Relaxed point defects in Cd8Te7Se (F-43m)

Each is one defect in a periodic cell, named by the atoms that it adds and removes. Nearby atoms may have rearranged, and its site needn't be the most stable one. Unless it was free, the lattice is the bulk crystal's, which may come from another functional.

One interstitial Cl atom (Cd32ClSe4Te28, charge -1), relaxed in r2SCAN+rVV10:
65
Lattice="0 12.9314 0 -12.9314 0 0 0 0 12.9314" pbc="T T T"
Te -3.235 3.226 0.025
Te -9.68 3.252 0.008
Te -9.704 9.697 0.021
Te -3.264 9.667 0.017
Cd -4.897 1.476 1.518
Cd -1.477 4.893 1.521
Cd -11.45 8.034 1.517
Cd -8.037 11.453 1.519
Cd -11.305 1.625 1.592
Cd -1.628 11.301 1.593
Cd -8.044 4.886 1.686
Cd -4.894 8.039 1.694
Te -3.185 0.015 3.229
Te -6.441 3.049 3.212
Te -0.015 3.183 3.231
Te -3.042 6.447 3.216
Te -9.882 6.488 3.214
Te -12.912 9.745 3.228
Te -6.49 9.887 3.218
Te -9.746 12.915 3.231
Cl -6.463 6.467 3.338
Cd -8.104 1.57 4.85
Cd -1.55 1.555 4.931
Cd -11.359 4.824 4.852
Cd -4.922 4.941 4.866
Cd -7.991 8.004 4.87
Cd -1.556 8.115 4.856
Cd -11.374 11.381 4.932
Cd -4.817 11.37 4.855
Te -3.245 3.242 6.438
Te -9.69 9.685 6.44
Te -6.466 0 6.506
Te -9.687 3.24 6.474
Te 0.001 6.463 6.506
Te -3.245 9.684 6.478
Se -0.004 12.927 6.484
Se -6.463 6.466 6.638
Cd -11.363 1.567 8.002
Cd -1.567 11.364 8.007
Cd -4.825 1.629 8.085
Cd -1.625 4.83 8.083
Cd -8.021 4.907 8.073
Cd -4.904 8.026 8.079
Cd -11.303 8.105 8.084
Cd -8.1 11.307 8.082
Te -9.713 0.014 9.693
Te -12.917 3.217 9.694
Te -6.479 3.195 9.705
Te -9.735 6.449 9.701
Te -3.197 6.475 9.707
Te -6.455 9.734 9.705
Te -0.02 9.706 9.698
Te -3.224 12.911 9.698
Cd -1.629 1.633 11.31
Cd -4.825 4.827 11.271
Cd -8.105 8.106 11.267
Cd -11.3 11.303 11.309
Cd -8.046 1.569 11.373
Cd -11.363 4.886 11.372
Cd -1.566 8.047 11.38
Cd -4.884 11.363 11.378
Te -6.474 6.459 12.804
Se -0.002 6.461 12.868
Se -6.47 12.928 12.866
Te -0.006 12.926 12.915

One interstitial Cl atom (Cd32ClSe4Te28, charge +1), relaxed in r2SCAN+rVV10:
65
Lattice="0 12.9314 0 -12.9314 0 0 0 0 12.9314" pbc="T T T"
Se -6.47 0.009 0.005
Te -9.748 3.228 0.005
Te -3.26 9.723 0.006
Te 0 0.077 0.088
Cd -1.95 5.263 1.119
Cd -11.42 8.086 1.515
Cd -7.948 11.267 1.468
Cd -4.907 1.567 1.563
Cd -8.086 4.821 1.591
Cd -4.852 8.076 1.611
Cd -1.646 11.346 1.627
Cd -11.066 1.455 1.686
Cl -1.105 3.021 2.15
Te -9.644 6.582 3.14
Te -6.506 3.197 3.228
Te -6.432 9.693 3.233
Te -0.025 9.705 3.224
Te -3.194 0.079 3.272
Te -3.265 6.44 3.256
Te -9.583 12.677 3.278
Te -12.264 2.882 3.97
Cd -8.083 1.533 4.824
Cd -1.681 8.15 4.825
Cd -4.838 11.367 4.816
Cd -4.956 4.857 4.88
Cd -7.983 8.059 4.906
Cd -11.265 5.342 4.951
Cd -11.387 11.287 4.957
Cd -1.539 1.375 5.179
Te -9.918 3.117 6.311
Te -3.247 3.218 6.438
Se -6.523 6.401 6.428
Te -9.692 9.644 6.491
Te -3.329 9.683 6.474
Te -6.472 12.916 6.496
Te -0.127 6.588 6.583
Se -12.929 12.719 6.624
Cd -8.158 4.854 7.874
Cd -4.998 7.99 7.987
Cd -11.428 1.466 8.078
Cd -4.835 1.607 8.094
Cd -1.685 4.817 8.116
Cd -8.1 11.299 8.098
Cd -1.664 11.255 8.105
Cd -11.317 8.13 8.175
Te -6.637 3.187 9.566
Te -0.031 3.203 9.688
Te -9.735 6.37 9.664
Te -3.291 6.498 9.679
Te -6.481 9.673 9.702
Te -9.704 12.925 9.727
Te -3.256 12.911 9.736
Te -0.018 9.722 9.772
Cd -5.068 4.892 11.115
Cd -1.643 1.628 11.34
Cd -8.138 8.051 11.256
Cd -1.623 8.069 11.342
Cd -8.045 1.55 11.401
Cd -11.427 4.873 11.351
Cd -11.362 11.384 11.368
Cd -4.952 11.37 11.375
Te -3.467 3.254 12.737
Te -6.509 6.479 12.919
Se -0.007 6.524 12.851
Te -9.723 9.688 12.885

One interstitial Cl atom (Cd32ClSe4Te28, atomic moments summing to 0.7 μB), relaxed in r2SCAN+rVV10:
65
Lattice="0 12.9314 0 -12.9314 0 0 0 0 12.9314" pbc="T T T"
Te -0.028 0.052 0.02
Te -9.756 3.224 0.012
Te -9.75 9.712 0
Te -3.265 9.714 -0.001
Se -6.479 12.925 0.012
Cd -1.944 5.154 1.142
Cd -4.904 1.604 1.528
Cd -11.429 8.055 1.54
Cd -7.948 11.274 1.51
Cd -8.102 4.832 1.604
Cd -4.842 8.069 1.62
Cd -1.643 11.346 1.614
Cd -11.205 1.51 1.675
Cl -1.198 2.929 1.997
Te -3.25 0.047 3.235
Te -6.505 3.206 3.23
Te -3.254 6.43 3.247
Te -9.701 6.524 3.185
Te -6.45 9.655 3.248
Te -0.01 9.732 3.231
Te -9.579 12.735 3.245
Te -12.171 2.64 4.1
Cd -1.658 8.137 4.811
Cd -4.862 11.35 4.815
Cd -8.13 1.593 4.852
Cd -4.952 4.869 4.886
Cd -8.027 8.028 4.91
Cd -11.261 5.098 4.957
Cd -11.374 11.363 4.953
Cd -1.574 1.407 5.065
Te -3.254 3.216 6.437
Se -6.479 6.455 6.441
Te -9.678 3.248 6.531
Te -0.087 6.541 6.518
Te -9.701 9.664 6.482
Te -3.285 9.71 6.456
Te -6.483 12.925 6.475
Se -0.013 12.757 6.624
Cd -11.379 1.52 8.013
Cd -8.022 4.944 8.01
Cd -4.954 8.041 7.976
Cd -4.832 1.596 8.087
Cd -1.66 4.822 8.086
Cd -11.315 8.095 8.129
Cd -8.094 11.308 8.093
Cd -1.618 11.269 8.109
Te -6.598 3.151 9.619
Te -0.021 3.207 9.678
Te -9.729 6.418 9.712
Te -3.277 6.507 9.651
Te -6.479 9.682 9.704
Te -9.716 12.925 9.715
Te -3.247 12.902 9.728
Te -0.014 9.673 9.755
Cd -5.114 4.971 11.079
Cd -1.682 1.678 11.342
Cd -8.16 8.113 11.29
Cd -11.367 11.36 11.336
Cd -8.064 1.532 11.418
Cd -11.433 4.88 11.364
Cd -1.62 8.043 11.357
Cd -4.95 11.381 11.374
Te -3.567 3.296 12.648
Te -6.535 6.511 12.929
Se -0.028 6.503 12.878
